Relaxed surfaces of Sc2SbSe (Pmmn)

Miller indices refer to the conventional cell with roughly a = 4.0 Å, b = 6.7 Å, c = 6.9 Å. A slab's termination, or an adsorbate's site, needn't be the most stable one. Unless it was free, the lattice is the bulk crystal's, which may come from another functional.

A (011) slab (6 Sb, 12 Sc and 6 Se atoms), relaxed in r2SCAN:
24
Lattice="4.016 0 0 0 9.6564 0 0 0 27.7309" pbc="T T F"
Se 1.004 8.431 7.503
Sc 3.012 0.596 7.983
Sb 1.004 2.781 7.977
Sc 1.004 5.689 8.004
Sb 3.012 5.962 9.918
Sc 3.012 3.05 10.194
Sc 1.004 8.049 10.229
Se 3.012 0.308 10.648
Se 1.004 3.385 12.218
Sc 1.004 0.635 12.582
Sc 3.012 5.298 12.753
Sb 1.004 7.385 13.069
Sb 3.012 0.864 14.662
Sc 1.004 2.951 14.978
Sc 3.012 7.613 15.149
Se 3.012 4.864 15.513
Se 1.004 7.94 17.083
Sc 3.012 0.2 17.502
Sc 1.004 5.198 17.537
Sb 1.004 2.286 17.813
Sc 3.012 2.559 19.727
Sc 1.004 7.652 19.748
Sb 3.012 5.468 19.754
Se 3.012 9.474 20.227

A (101) slab (6 Sb, 12 Sc and 6 Se atoms), relaxed in r2SCAN:
24
Lattice="6.6601 0 0 0 8.0633 0 0 0 24.1822" pbc="T T F"
Sb 4.995 1.054 7.379
Se 4.995 5.05 7.619
Sc 3.435 7.034 8.668
Sc 6.555 7.034 8.668
Sc 3.463 3.089 8.751
Sc 6.527 3.089 8.751
Sb 1.665 1.042 9.685
Se 1.665 5.041 9.673
Se 4.995 3.067 10.997
Sb 4.995 7.095 11.031
Sc 3.343 1.139 12.128
Sc 6.647 1.139 12.128
Sc 0.013 4.987 12.054
Sc 3.317 4.987 12.054
Se 1.665 3.059 13.185
Sb 1.665 7.094 13.151
Se 4.995 1.085 14.509
Sb 4.995 5.084 14.497
Sc 0.133 3.036 15.431
Sc 3.197 3.036 15.431
Sc 0.105 7.155 15.514
Sc 3.225 7.155 15.514
Se 1.665 1.076 16.564
Sb 1.665 5.072 16.804

A (001) slab (4 Sb, 8 Sc and 4 Se atoms), relaxed in r2SCAN:
16
Lattice="4.016 0 0 0 6.6601 0 0 0 27.7611" pbc="T T F"
Se 3.012 1.665 7.556
Sc 1.004 0.127 8.666
Sc 1.004 3.203 8.666
Sb 3.012 4.995 9.731
Sb 1.004 1.665 11.055
Sc 3.012 3.363 12.234
Sc 3.012 6.627 12.234
Se 1.004 4.995 13.315
Se 3.012 1.665 14.446
Sc 1.004 0.033 15.527
Sc 1.004 3.297 15.527
Sb 3.012 4.995 16.706
Sb 1.004 1.665 18.03
Sc 3.012 3.457 19.095
Sc 3.012 6.533 19.095
Se 1.004 4.995 20.206

A (111) slab (8 Sb, 16 Sc and 8 Se atoms), relaxed in r2SCAN:
32
Lattice="7.7772 0 0 2.0738 7.7921 0 0 0 27.3039" pbc="T T F"
Sc 7.145 1.101 7.958
Sb 4.638 1.894 8.609
Se 5.673 5.781 8.87
Sb 0.942 3.003 9.092
Sc 2.269 0.313 9.19
Sc 3.385 4.45 9.263
Se 1.927 6.748 9.32
Sc 6.194 3.641 10.525
Sc 7.21 7.367 10.511
Sb 2.709 0.354 11.941
Se 3.742 4.248 11.892
Sc 1.276 2.884 12.102
Sc 2.28 6.645 12.1
Sb 6.582 1.393 12.324
Se 7.635 5.244 12.355
Sc 5.208 5.847 13.607
Sc 4.126 2.148 13.697
Se 1.699 2.751 14.949
Sb 2.751 6.602 14.98
Sc 7.053 1.35 15.204
Sc 8.057 5.11 15.202
Se 5.592 3.746 15.412
Sb 6.624 7.641 15.363
Sc 2.123 0.628 16.793
Sc 3.14 4.354 16.779
Se 7.406 1.247 17.984
Sc 5.948 3.545 18.041
Sc 7.065 7.682 18.114
Sb 8.391 4.991 18.212
Se 3.66 2.214 18.434
Sb 4.695 6.101 18.695
Sc 2.188 6.894 19.346

A (121) slab (10 Sb, 20 Sc and 10 Se atoms), relaxed in r2SCAN:
40
Lattice="8.0633 0 0 -4.0004 9.6368 0 0 0 25.3439" pbc="T T F"
Sb 3.09 1.177 7.311
Se 7.024 0.935 7.574
Sb -0.982 6.577 7.941
Sc -2.963 8.834 7.918
Sc -1.175 3.687 8.047
Sc 1.011 8.812 8.01
Sc 3.2 3.941 8.111
Se 3.063 6.697 8.232
Sb 1.017 3.466 9.824
Se 5.05 3.446 9.962
Sc 5.055 6.279 10.153
Sc 1.07 6.351 10.196
Sc 6.98 1.447 10.287
Sc 3.13 1.505 10.303
Sb -2.949 9.131 10.7
Se 1.043 9.122 10.691
Sb -0.972 5.983 12.221
Se 3.05 5.986 12.223
Sc 3.002 8.758 12.641
Sc 1.13 4.007 12.674
Sc 4.996 3.975 12.67
Sc -0.877 8.861 12.703
Se 3.076 1.996 13.121
Sb 7.097 1.999 13.123
Sb -2.989 8.487 14.644
Se 1.082 8.496 14.653
Sc 2.996 6.477 15.041
Sc 5.056 1.631 15.148
Sc -0.854 6.535 15.057
Sc 1.07 1.703 15.191
Se 1.076 4.536 15.382
Sb 5.109 4.516 15.52
Se 3.062 1.285 17.112
Sc 2.925 4.04 17.233
Sc -0.763 4.295 17.297
Sc 1.115 8.806 17.334
Sb 7.108 1.404 17.403
Sc -2.975 8.784 17.426
Se -0.899 7.047 17.77
Sb 3.036 6.805 18.033

A (120) slab (10 Sb, 20 Sc and 10 Se atoms), relaxed in r2SCAN:
40
Lattice="6.9921 0 0 0 10.4341 0 0 0 26.4567" pbc="T T F"
Sb 4.323 5.906 7.19
Se 6.357 0.63 7.495
Sc 5.242 3.26 7.682
Sc 5.486 8.515 7.687
Sb 2.808 2.233 8.553
Sc 1.977 5.034 8.746
Se 0.634 7.496 8.817
Sc 1.507 10.154 8.924
Sc 5.262 1.162 9.996
Se 6.504 3.784 9.98
Sc 5.356 6.335 9.992
Sb 3.989 8.97 9.991
Sc 1.704 2.697 11.273
Sb 2.946 5.333 11.348
Se 0.532 0.126 11.363
Sc 1.619 7.95 11.356
Sb 4.076 1.649 12.567
Sc 5.368 4.255 12.553
Se 6.397 6.859 12.603
Sc 5.289 9.442 12.572
Sc 1.703 0.604 13.884
Se 0.595 3.187 13.854
Sc 1.624 5.791 13.904
Sb 2.916 8.398 13.889
Sc 5.373 2.096 15.1
Sb 4.046 4.713 15.109
Se 6.461 9.921 15.094
Sc 5.288 7.349 15.184
Sb 3.003 1.077 16.466
Sc 1.636 3.711 16.464
Se 0.488 6.262 16.477
Sc 1.73 8.884 16.461
Sc 5.486 10.327 17.533
Se 6.358 2.55 17.64
Sc 5.015 5.013 17.71
Sb 4.184 7.814 17.904
Sc 1.506 1.532 18.77
Sc 1.751 6.786 18.775
Se 0.635 9.417 18.962
Sb 2.669 4.141 19.266

A (111) slab (16 Sb, 32 Sc and 16 Se atoms), relaxed in r2SCAN:
64
Lattice="7.7772 0 0 -3.6297 15.5842 0 0 0 27.3039" pbc="T T F"
Sc 7.079 0.942 7.804
Sc 2.375 13.206 7.908
Sb 4.639 1.892 8.605
Sb -1.013 9.68 8.641
Se 5.64 5.807 8.855
Se -0.007 13.573 8.895
Sb 0.883 2.933 9.033
Sc 4.31 8.175 9.134
Sb 2.904 10.716 9.08
Sc 2.249 0.351 9.165
Sc 3.321 4.469 9.231
Sc -2.362 12.12 9.239
Se 1.996 6.764 9.362
Se 4.024 14.53 9.449
Sc -0.498 7.431 10.36
Sc 6.201 3.65 10.473
Sc 0.441 11.36 10.546
Sc 1.518 15.231 10.565
Sb 2.684 0.34 11.931
Se 3.747 4.24 11.87
Sb 4.825 8.156 11.903
Se -1.971 12.035 11.912
Sc 1.284 2.89 12.059
Sc 2.315 6.649 12.076
Sc 3.353 10.678 12.103
Sc 4.348 14.415 12.156
Sb 6.605 1.42 12.309
Se -0.134 5.257 12.32
Sb 0.879 9.162 12.345
Se 1.911 13.028 12.38
Sc 5.213 5.842 13.588
Sc -0.497 13.651 13.641
Sc 4.127 2.136 13.663
Sc -1.583 9.945 13.716
Se 1.718 2.758 14.924
Sb 2.75 6.624 14.959
Se 3.764 10.53 14.984
Sb -2.975 14.367 14.995
Sc 7.059 1.371 15.148
Sc 0.277 5.109 15.201
Sc 1.315 9.138 15.228
Sc 2.345 12.896 15.245
Se 5.601 3.752 15.391
Sb -1.195 7.631 15.401
Se -0.118 11.547 15.434
Sb 0.946 15.446 15.373
Sc 2.112 0.556 16.739
Sc 3.188 4.426 16.758
Sc -2.571 12.137 16.831
Sc 4.128 8.356 16.943
Se 7.383 1.257 17.855
Se 1.633 9.023 17.942
Sc 5.992 3.666 18.065
Sc 0.309 11.318 18.073
Sc 1.381 15.435 18.139
Sb 0.725 5.071 18.224
Sc -0.681 7.612 18.17
Sb 2.747 12.854 18.271
Se 3.637 2.214 18.409
Se -2.01 9.98 18.449
Sb 4.643 6.107 18.663
Sb -1.009 13.895 18.699
Sc 1.254 2.581 19.396
Sc -3.45 14.845 19.5

A (023) slab (12 Sb, 24 Sc and 12 Se atoms), relaxed in r2SCAN:
48
Lattice="4.016 0 0 0 24.3879 0 0 0 27.462" pbc="T T F"
Sc 1.004 1.337 7.733
Sb 1.004 23.066 8.337
Se 1.004 19.197 8.625
Sc 3.012 21.009 8.78
Sb 3.012 2.425 9.326
Se 3.012 6.383 9.389
Sc 1.004 4.549 9.495
Sc 1.004 16.699 9.675
Sb 1.004 13.903 10.172
Se 1.004 10.003 10.386
Sc 3.012 23.987 10.389
Sc 3.012 11.796 10.589
Sc 1.004 7.3 11.066
Sc 1.004 19.447 11.417
Se 3.012 21.399 11.412
Sb 3.012 17.361 11.48
Se 1.004 0.404 12.278
Sb 1.004 4.507 12.302
Sc 3.012 14.569 12.313
Sc 3.012 2.375 12.363
Sb 3.012 7.85 13.134
Sc 1.004 9.968 13.098
Sc 1.004 22.177 13.166
Se 3.012 11.986 13.272
Se 1.004 15.297 14.19
Sc 3.012 5.105 14.296
Sb 1.004 19.432 14.328
Sc 3.012 17.314 14.364
Sc 1.004 0.519 15.099
Sc 1.004 12.714 15.149
Se 3.012 2.491 15.184
Sb 3.012 22.775 15.16
Se 1.004 5.884 16.05
Sc 3.012 7.835 16.045
Sb 1.004 9.921 15.982
Sc 3.012 19.982 16.396
Sc 1.004 15.486 16.873
Sc 1.004 3.295 17.073
Se 3.012 17.279 17.076
Sb 3.012 13.379 17.29
Sc 3.012 10.583 17.787
Sc 3.012 22.733 17.967
Sb 1.004 0.47 18.136
Se 1.004 20.899 18.072
Sc 1.004 6.274 18.682
Se 3.012 8.085 18.837
Sb 3.012 4.216 19.125
Sc 3.012 1.557 19.729
